Relaxed surfaces of HfTi4N5 (I4/m)

Miller indices refer to the conventional cell with roughly a = 6.8 Å, c = 4.3 Å. A slab's termination, or an adsorbate's site, needn't be the most stable one. Unless it was free, the lattice is the bulk crystal's, which may come from another functional.

A (001) slab (4 Hf, 20 N and 16 Ti atoms), relaxed in RPBE:
40
Lattice="6.8727 0 0 0 6.8727 0 0 0 21.5309" pbc="T T F"
N 0 0 7.463
N 2.741 1.335 7.469
N 5.537 2.741 7.469
Hf 3.436 3.436 7.528
N 1.335 4.132 7.469
N 4.132 5.537 7.469
Ti 4.818 0.637 7.669
Ti 0.637 2.055 7.669
Ti 6.236 4.818 7.669
Ti 2.055 6.236 7.669
N 3.436 3.436 9.587
Hf 0 0 9.731
N 4.783 0.704 9.662
Ti 2.769 1.347 9.731
N 0.704 2.09 9.662
Ti 5.526 2.769 9.731
Ti 1.347 4.104 9.731
N 6.168 4.783 9.662
Ti 4.104 5.526 9.731
N 2.09 6.168 9.662
Ti 4.783 0.667 11.8
Ti 0.667 2.089 11.8
Hf 3.436 3.436 11.8
Ti 6.205 4.783 11.8
Ti 2.089 6.205 11.8
N 0 0 11.944
N 2.732 1.346 11.869
N 5.526 2.732 11.869
N 1.346 4.141 11.869
N 4.141 5.526 11.869
Ti 2.8 1.382 13.862
Ti 5.491 2.8 13.862
Ti 1.382 4.073 13.862
Ti 4.073 5.491 13.862
Hf 0 0 14.003
N 4.772 0.696 14.062
N 0.696 2.101 14.062
N 3.436 3.436 14.068
N 6.177 4.772 14.062
N 2.101 6.177 14.062

A (001) slab with H added as an adsorbate (1 H, 4 Hf, 20 N and 16 Ti atoms), relaxed in RPBE with the first 20 atoms held:
41
Lattice="6.8727 0 0 0 6.8727 0 0 0 21.5309" pbc="T T F"
N 0 0 6.213
N 2.741 1.335 6.219
N 5.537 2.741 6.219
N 1.335 4.132 6.219
N 4.132 5.537 6.219
Hf 3.436 3.436 6.278
Ti 4.818 0.637 6.419
Ti 0.637 2.055 6.419
Ti 6.236 4.818 6.419
Ti 2.055 6.236 6.419
N 3.436 3.436 8.337
N 4.783 0.704 8.412
N 0.704 2.09 8.412
N 6.168 4.783 8.412
N 2.09 6.168 8.412
Hf 0 0 8.481
Ti 2.769 1.347 8.481
Ti 5.526 2.769 8.481
Ti 1.347 4.104 8.481
Ti 4.104 5.526 8.481
Hf 3.435 3.436 10.549
Ti 4.835 0.647 10.569
N 2.745 1.343 10.624
Ti 0.646 2.036 10.569
N 5.529 2.746 10.624
N 1.342 4.126 10.624
Ti 6.224 4.836 10.569
N 4.126 5.529 10.624
Ti 2.036 6.225 10.569
N 6.872 0 10.691
Ti 2.797 1.381 12.614
Ti 5.49 2.797 12.614
Ti 1.381 4.074 12.614
Ti 4.074 5.49 12.614
N 4.767 0.691 12.769
N 0.691 2.104 12.769
N 3.435 3.436 12.807
N 6.18 4.768 12.769
N 2.104 6.18 12.768
Hf 6.872 -0.001 13.029
H -0.001 6.872 14.937

A (001) slab with H added as an adsorbate (1 H, 4 Hf, 20 N and 16 Ti atoms), relaxed in RPBE with the first 20 atoms held:
41
Lattice="6.8727 0 0 0 6.8727 0 0 0 21.5309" pbc="T T F"
N 0 0 6.213
N 2.741 1.335 6.219
N 5.537 2.741 6.219
N 1.335 4.132 6.219
N 4.132 5.537 6.219
Hf 3.436 3.436 6.278
Ti 4.818 0.637 6.419
Ti 0.637 2.055 6.419
Ti 6.236 4.818 6.419
Ti 2.055 6.236 6.419
N 3.436 3.436 8.337
N 4.783 0.704 8.412
N 0.704 2.09 8.412
N 6.168 4.783 8.412
N 2.09 6.168 8.412
Hf 0 0 8.481
Ti 2.769 1.347 8.481
Ti 5.526 2.769 8.481
Ti 1.347 4.104 8.481
Ti 4.104 5.526 8.481
Ti 4.762 0.636 10.559
N 2.732 1.35 10.624
Ti 0.667 2.088 10.553
N 5.526 2.731 10.623
Hf 3.446 3.46 10.556
N 1.338 4.141 10.623
Ti 6.171 4.804 10.559
N 4.133 5.525 10.621
Ti 2.117 6.19 10.557
N 6.872 0.002 10.699
Ti 2.8 1.384 12.617
Ti 5.498 2.798 12.616
Ti 1.366 4.065 12.616
N 4.765 0.714 12.763
N 0.684 2.097 12.81
N 3.429 3.421 12.805
N 6.2 4.76 12.758
N 2.084 6.174 12.789
Hf 6.856 6.868 12.764
Ti 4.038 5.473 12.857
H 4.191 5.522 14.622
